Relaxed surfaces of InAs (P63mc)

Miller indices refer to the conventional cell with roughly a = 4.4 Å, c = 7.1 Å. A slab's termination, or an adsorbate's site, needn't be the most stable one. Unless it was free, the lattice is the bulk crystal's, which may come from another functional.

A (10-10) slab (8 As and 8 In atoms), relaxed in r2SCAN+rVV10:
16
Lattice="4.2535 0 0 0 6.9765 0 0 0 26.6188" pbc="T T F"
As 2.127 2.733 6.724
In 2.127 0.362 7.635
In 0 3.334 8.17
As 0 6.018 8.366
As 0 2.575 10.725
In 0 6.923 10.879
In 2.127 3.412 12.004
As 2.127 6.039 12.125
As 2.127 2.551 14.494
In 2.127 6.9 14.615
In 0 3.435 15.74
As 0 6.063 15.893
As 0 2.529 18.253
In 0 6.823 18.449
In 2.127 3.85 18.983
As 2.127 6.221 19.895

A (11-20) slab (14 As and 14 In atoms), relaxed in r2SCAN+rVV10:
28
Lattice="6.9765 0 0 0 7.3673 0 0 0 27.1005" pbc="T T F"
As 2.665 1.404 6.811
As 6.153 5.963 6.811
In 0.247 0.839 7.53
In 3.735 6.528 7.53
In 3.412 2.422 9.131
In 6.9 4.946 9.131
As 6.058 2.448 9.229
As 2.57 4.92 9.229
In 6.915 1.226 11.408
As 2.57 1.258 11.361
In 3.427 6.141 11.408
As 6.058 6.11 11.361
In 3.418 2.443 13.55
As 6.043 2.449 13.55
As 2.555 4.919 13.55
In 6.906 4.924 13.55
In 6.915 1.226 15.692
As 2.57 1.258 15.739
In 3.427 6.141 15.692
As 6.058 6.11 15.739
As 6.058 2.448 17.871
As 2.57 4.92 17.871
In 3.412 2.422 17.97
In 6.9 4.946 17.97
In 0.247 0.839 19.57
In 3.735 6.528 19.57
As 2.665 1.404 20.29
As 6.153 5.963 20.29

A (21-30) slab (16 As and 16 In atoms), relaxed in r2SCAN+rVV10:
32
Lattice="6.9765 0 0 0 11.2537 0 0 0 24.5501" pbc="T T F"
As 2.658 8.965 6.816
As 6.135 6.209 7.392
In 0.266 8.529 7.668
In 3.719 6.92 7.978
As 2.687 1.736 8.142
In 3.312 10.532 8.856
In 0.303 1.42 8.992
As 5.992 10.417 8.999
As 2.558 5.591 9.907
In 6.889 5.651 9.859
In 3.382 3.093 10.274
As 6.025 3.208 10.394
As 2.535 9.658 11.258
In 6.87 9.633 11.401
In 3.399 7.22 11.793
As 6.037 7.186 11.845
As 2.549 2.46 12.705
In 6.887 2.426 12.758
In 3.382 0.013 13.149
As 6.024 11.242 13.293
As 2.537 6.438 14.156
In 6.871 6.553 14.276
As 6.046 4.055 14.643
In 3.401 3.996 14.691
In 3.792 8.226 15.558
As 2.504 10.483 15.551
In 6.8 10.368 15.695
As 6.176 7.91 16.408
In 0.231 2.726 16.572
In 3.754 1.117 16.882
As 2.647 3.437 17.158
As 6.146 0.681 17.734

A (10-13) slab (28 As and 28 In atoms), relaxed in r2SCAN+rVV10 with the first 24 atoms held:
56
Lattice="8.507 0 0 2.1267 13.0688 0 0 0 26.7078" pbc="T T F"
In 2.127 6.627 11.103
In 6.38 6.627 11.103
As 4.253 11.135 11.344
As 8.507 11.135 11.344
In 2.127 12.642 11.431
In 6.38 12.642 11.431
As 2.127 4.082 11.672
As 6.38 4.082 11.672
In 4.253 3.512 13.069
In 8.507 3.512 13.069
As 2.127 8.021 13.311
As 6.38 8.021 13.311
In 4.253 9.527 13.397
In 8.507 9.527 13.397
As 4.253 0.967 13.639
As 8.507 0.967 13.639
In 2.127 0.397 15.036
In 6.38 0.397 15.036
As 4.253 4.906 15.277
As 8.507 4.906 15.277
In 2.127 6.412 15.363
In 6.38 6.412 15.363
As 4.253 10.921 15.605
As 8.507 10.921 15.605
As 6.356 4.12 7.096
As 2.149 4.155 7.07
As 2.154 10.043 7.417
As 6.353 10.041 7.416
In 7.098 12.489 7.585
In 9.92 12.492 7.582
In 4.262 5.411 7.941
In 8.498 5.352 7.879
In 8.507 9.751 8.97
In 4.254 9.912 8.965
In 2.128 2.775 9.323
As 4.231 1.205 9.362
As 8.529 1.207 9.361
In 6.379 2.736 9.369
As 8.507 7.213 9.709
As 4.254 7.298 9.724
In 2.126 10.423 17.131
In 6.381 10.58 17.108
As 6.38 1.732 17.249
As 2.125 1.936 17.309
In 4.356 3.364 17.457
In 8.402 3.365 17.454
As 6.379 7.974 17.517
As 2.126 7.736 17.715
In 4.385 6.723 18.585
In 8.374 6.722 18.581
In 8.519 12.809 18.906
In 4.244 12.919 18.86
As 2.163 11.512 19.56
As 6.346 11.553 19.575
As 5.134 4.547 19.765
As 7.625 4.547 19.763

A (10-10) slab (12 As and 12 In atoms), relaxed in r2SCAN+rVV10 with the first 8 atoms held:
24
Lattice="4.2535 0 0 0 6.9765 0 0 0 33.986" pbc="T T F"
In 2.127 0.004 14.537
As 2.127 2.615 14.537
In 0 3.492 15.765
As 0 6.103 15.765
In 0 0.004 18.221
As 0 2.615 18.221
In 2.127 3.492 19.449
As 2.127 6.103 19.449
As 2.127 2.806 6.737
In 2.127 0.424 7.613
In 0 3.392 8.187
As 0 6.076 8.327
As 0 2.628 10.741
In 0 -0.001 10.836
In 2.127 3.45 12.034
As 2.127 6.083 12.071
As 2.127 2.595 21.915
In 2.127 6.938 21.952
In 0 3.488 23.15
As 0 6.117 23.245
As 0 2.588 25.659
In 0 6.88 25.799
In 2.127 3.913 26.373
As 2.127 6.294 27.249

A (11-20) slab (20 As and 20 In atoms), relaxed in r2SCAN+rVV10 with the first 8 atoms held:
40
Lattice="6.9765 0 0 0 7.3673 0 0 0 33.4807" pbc="T T F"
In 0.004 1.228 15.677
As 2.615 1.228 15.677
In 3.492 6.139 15.677
As 6.103 6.139 15.677
In 3.492 2.456 17.804
As 6.103 2.456 17.804
In 0.004 4.912 17.804
As 2.615 4.912 17.804
As 2.709 1.402 6.774
As 6.197 5.965 6.774
In 0.295 0.836 7.505
In 3.783 6.531 7.505
In 3.456 2.422 9.091
In 6.945 4.945 9.091
As 6.102 2.448 9.2
As 2.614 4.919 9.2
As 2.616 1.253 11.32
As 6.105 6.115 11.32
In 6.961 1.233 11.382
In 3.472 6.135 11.382
In 3.468 2.441 13.501
As 6.095 2.449 13.532
As 2.607 4.918 13.532
In 6.957 4.926 13.501
As 2.607 1.234 19.949
As 6.095 6.133 19.949
In 6.957 1.242 19.98
In 3.468 6.125 19.98
In 3.472 2.451 22.099
In 6.961 4.916 22.099
As 6.105 2.431 22.161
As 2.616 4.936 22.161
As 2.614 1.235 24.281
As 6.102 6.132 24.281
In 6.945 1.261 24.389
In 3.456 6.106 24.389
In 3.783 2.847 25.976
In 0.295 4.52 25.976
As 6.197 2.281 26.707
As 2.709 5.086 26.707
